Relaxed surfaces of InP (Fm-3m)

Miller indices refer to the conventional cell with roughly a = 5.5 Å. A slab's termination, or an adsorbate's site, needn't be the most stable one. Unless it was free, the lattice is the bulk crystal's, which may come from another functional.

A (100) slab (3 In and 3 P atoms), relaxed in RPBE:
6
Lattice="3.9512 0 0 0 3.9512 0 0 0 19.9279" pbc="T T F"
P 0 0 7.144
In 1.976 1.976 7.259
In 0 0 9.964
P 1.976 1.976 9.964
In 1.976 1.976 12.669
P 0 0 12.784

A (100) slab with C added as an adsorbate (1 C, 6 In and 6 P atoms), relaxed in RPBE with the first 8 atoms held:
13
Lattice="3.9512 3.9512 0 -3.9512 3.9512 0 0 0 19.9279" pbc="T T F"
P 0 0 5.894
P 0 3.951 5.894
In -1.976 1.976 6.009
In 1.976 1.976 6.009
In 0 0 8.714
P -1.976 1.976 8.714
P 1.976 1.976 8.714
In 0 3.951 8.714
P 0 3.845 11.374
In -2.127 5.662 11.388
In 2.127 5.662 11.388
C 0 0.401 11.688
P 0 6.905 12.613

A (100) slab with C added as an adsorbate (1 C, 6 In and 6 P atoms), relaxed in RPBE with the first 8 atoms held:
13
Lattice="3.9512 3.9512 0 -3.9512 3.9512 0 0 0 19.9279" pbc="T T F"
P 0 0 5.894
P 0 3.951 5.894
In -1.976 1.976 6.009
In 1.976 1.976 6.009
In 0 0 8.714
P -1.976 1.976 8.714
P 1.976 1.976 8.714
In 0 3.951 8.714
In -2.082 2.513 11.317
In -2.071 5.418 11.321
P 0.048 2.314 13.13
C 0.186 3.966 13.073
P 0.05 5.619 13.14

A (100) slab (6 In and 6 P atoms), relaxed in RPBE with the first 8 atoms held:
12
Lattice="3.9512 3.9512 0 -3.9512 3.9512 0 0 0 19.9279" pbc="T T F"
P 0 0 5.894
P 0 3.951 5.894
In -1.976 1.976 6.009
In 1.976 1.976 6.009
In 0 0 8.714
P -1.976 1.976 8.714
P 1.976 1.976 8.714
In 0 3.951 8.714
In -1.974 5.921 11.432
In 1.974 5.921 11.432
P 0 3.944 11.506
P 0 7.897 11.52

A (100) slab with In2 beyond the crystal's formula (12 In and 10 P atoms), relaxed in r2SCAN:
22
Lattice="3.8857 0 0 0 7.7714 0 0 0 30.8257" pbc="T T F"
In 1.943 0.056 7.389
P 0 0.059 9.541
P 0 3.949 9.672
In 1.943 2.089 9.898
In 1.943 5.807 9.909
In 0 3.946 12.415
In 0 0.06 12.476
P 1.943 1.979 12.537
P 1.943 5.914 12.55
In 1.943 1.994 15.258
P 0 3.945 15.273
In 1.943 5.902 15.281
P 0 0.068 15.48
In 0 3.944 17.886
In 0 0.048 18.177
P 1.943 2.091 18.277
P 1.943 5.79 18.291
In 1.943 1.899 20.829
P 0 0.064 20.901
In 1.943 5.97 20.881
P 1.943 3.907 22.374
In 0 2.691 23.788

A (100) slab (5 In and 5 P atoms), relaxed in r2SCAN:
10
Lattice="3.8857 0 0 0 3.8857 0 0 0 25.3305" pbc="T T F"
P 1.943 1.943 7.144
In 0 0 7.277
In 1.943 1.943 9.872
P 0 0 9.982
In 0 0 12.665
P 1.943 1.943 12.665
P 0 0 15.348
In 1.943 1.943 15.459
In 0 0 18.053
P 1.943 1.943 18.187

A (100) slab with In4 beyond the crystal's formula (12 In and 8 P atoms), relaxed in r2SCAN:
20
Lattice="3.8857 0 0 0 7.7714 0 0 0 28.0781" pbc="T T F"
In 0 2.331 7.417
In 0 6.217 7.417
P 0 0.389 9.601
P 0 4.274 9.601
In 1.943 2.331 10.035
In 1.943 6.217 10.035
In 0 0.389 12.591
P 1.943 2.331 12.63
In 0 4.274 12.591
P 1.943 6.217 12.63
P 0 0.389 15.448
P 0 4.274 15.448
In 1.943 2.331 15.487
In 1.943 6.217 15.487
In 0 0.389 18.043
In 0 4.274 18.043
P 1.943 2.331 18.477
P 1.943 6.217 18.477
In 1.943 0.389 20.661
In 1.943 4.274 20.661

A (100) slab with In6 beyond the crystal's formula (14 In and 8 P atoms), relaxed in r2SCAN:
22
Lattice="3.8857 0 0 0 7.7714 0 0 0 33.5733" pbc="T T F"
In 0 0.019 9.601
In 1.943 2.404 9.776
In 1.943 5.399 9.791
P 1.943 1.989 12.406
P 1.943 5.781 12.426
In 0 0.004 12.711
In 0 3.881 12.769
P 0 0.004 15.356
In 1.943 1.947 15.431
P 0 3.88 15.409
In 1.943 5.823 15.406
In 0 7.767 18.142
P 1.943 1.939 18.217
In 0 3.892 18.168
P 1.943 5.834 18.164
In 1.943 5.833 20.805
In 1.943 1.939 20.862
P 0 3.933 21.147
P 0 7.725 21.168
In 0 4.315 23.782
In 0 7.311 23.798
In 1.943 1.924 23.972

A (100) slab with N added as an adsorbate (6 In, 1 N and 6 P atoms), relaxed in RPBE with the first 8 atoms held:
13
Lattice="3.9512 3.9512 0 -3.9512 3.9512 0 0 0 19.9279" pbc="T T F"
P 0 0 5.894
P 0 3.951 5.894
In -1.976 1.976 6.009
In 1.976 1.976 6.009
In 0 0 8.714
P -1.976 1.976 8.714
P 1.976 1.976 8.714
In 0 3.951 8.714
In -1.733 2.203 11.405
P 0.335 3.951 11.403
In -1.733 5.7 11.405
P 3.579 3.951 11.514
N -2.864 3.951 12.239

A (100) slab with N added as an adsorbate (6 In, 1 N and 6 P atoms), relaxed in RPBE with the first 8 atoms held:
13
Lattice="3.9512 3.9512 0 -3.9512 3.9512 0 0 0 19.9279" pbc="T T F"
P 0 0 5.894
P 0 3.951 5.894
In -1.976 1.976 6.009
In 1.976 1.976 6.009
In 0 0 8.714
P -1.976 1.976 8.714
P 1.976 1.976 8.714
In 0 3.951 8.714
In -2.477 2.674 11.377
P 0.484 3.779 11.383
In -1.394 5.858 11.422
N -0.355 2.484 12.162
P 0.468 1.184 12.861

A (100) slab (6 In and 6 P atoms), relaxed in r2SCAN:
12
Lattice="3.8857 0 0 0 3.8857 0 0 0 28.0781" pbc="T T F"
P 0 0 7.138
In 1.943 1.943 7.294
In 0 0 9.849
P 1.943 1.943 10.007
P 0 0 12.675
In 1.943 1.943 12.703
In 0 0 15.375
P 1.943 1.943 15.403
P 0 0 18.071
In 1.943 1.943 18.229
In 0 0 20.784
P 1.943 1.943 20.94

A (311) slab (18 In and 18 P atoms), relaxed in r2SCAN with the first 14 atoms held:
36
Lattice="6.7302 0 0 2.2434 7.4406 0 0 0 29.2519" pbc="T T F"
P 3.365 1.015 12.141
P 4.487 4.735 12.141
In 5.609 2.367 12.969
In 6.73 6.088 12.969
P 0 0 13.797
P 1.122 3.72 13.797
In 2.243 1.353 14.626
In 3.365 5.073 14.626
P 4.487 2.706 15.454
P 5.609 6.426 15.454
In 5.609 0.338 16.283
In 6.73 4.058 16.283
P 1.122 1.691 17.111
P 2.243 5.411 17.111
P 7.23 3.75 6.624
In 1.342 1.813 8.072
In 2.102 5.12 8.059
P 4.071 6.668 8.301
In 5.587 4.504 8.445
P 3.581 2.903 9.011
In 4.705 0.721 9.928
P 7.304 5.58 10.159
P 6.975 1.734 10.474
In 3.698 6.953 10.977
In 2.312 3.389 11.375
In 4.418 6.757 17.877
In 3.032 3.193 18.275
P 4.242 0.972 18.778
P 6.156 4.566 19.093
In 6.512 1.984 19.324
P 3.149 7.243 20.241
In 7.874 5.642 20.807
P 2.659 3.478 20.951
In 3.145 0.893 21.18
In 4.629 5.026 21.193
P 6.231 6.396 22.627

A (210) slab (13 In and 13 P atoms), relaxed in r2SCAN:
26
Lattice="5.4952 0 0 -2.7476 6.1438 0 0 0 29.0852" pbc="T T F"
P 2.748 0.207 7.137
In 0 0.158 7.326
In 2.748 2.37 8.537
P 0 2.477 8.488
P 2.748 4.809 9.487
In 0 5.015 9.481
P 2.748 1.188 10.938
In 0 1.292 10.868
P 0 3.712 12.083
In 2.748 3.672 12.091
P 2.748 6.125 13.255
In 0 6.136 13.354
In 0 2.458 14.543
P 2.748 2.458 14.543
In 2.748 4.923 15.731
P 0 4.934 15.83
P 0 1.204 17.003
In 2.748 1.243 16.995
P 2.748 3.727 18.147
In 0 3.623 18.217
P 2.748 0.106 19.598
In 2.748 6.044 19.604
In 2.748 2.545 20.548
P 0 2.438 20.597
In 0 4.757 21.759
P 2.748 4.708 21.949

A (110) slab (16 In and 16 P atoms), relaxed in r2SCAN:
32
Lattice="5.4952 0 0 0 7.7714 0 0 0 29.8828" pbc="T T F"
P 2.748 0 7.247
In 0 0 7.414
P 0 1.955 9.144
P 0 5.816 9.144
In 2.748 1.78 9.186
In 2.748 5.991 9.186
P 2.748 3.886 10.797
In 0 0 10.998
In 0 3.886 11.054
P 2.748 0 11.213
P 0 1.958 12.983
In 2.748 1.964 13.015
P 0 5.813 12.983
In 2.748 5.807 13.015
In 0 0 14.939
In 0 3.886 14.944
P 2.748 3.886 14.857
P 2.748 0 15.026
P 0 1.928 16.9
In 2.748 1.921 16.868
P 0 5.844 16.9
In 2.748 5.85 16.868
P 2.748 3.886 18.67
In 0 0 18.829
In 0 3.886 18.885
P 2.748 0 19.085
P 0 1.931 20.739
In 2.748 2.106 20.697
In 2.748 5.666 20.697
P 0 5.841 20.739
In 0 3.886 22.469
P 2.748 3.886 22.636
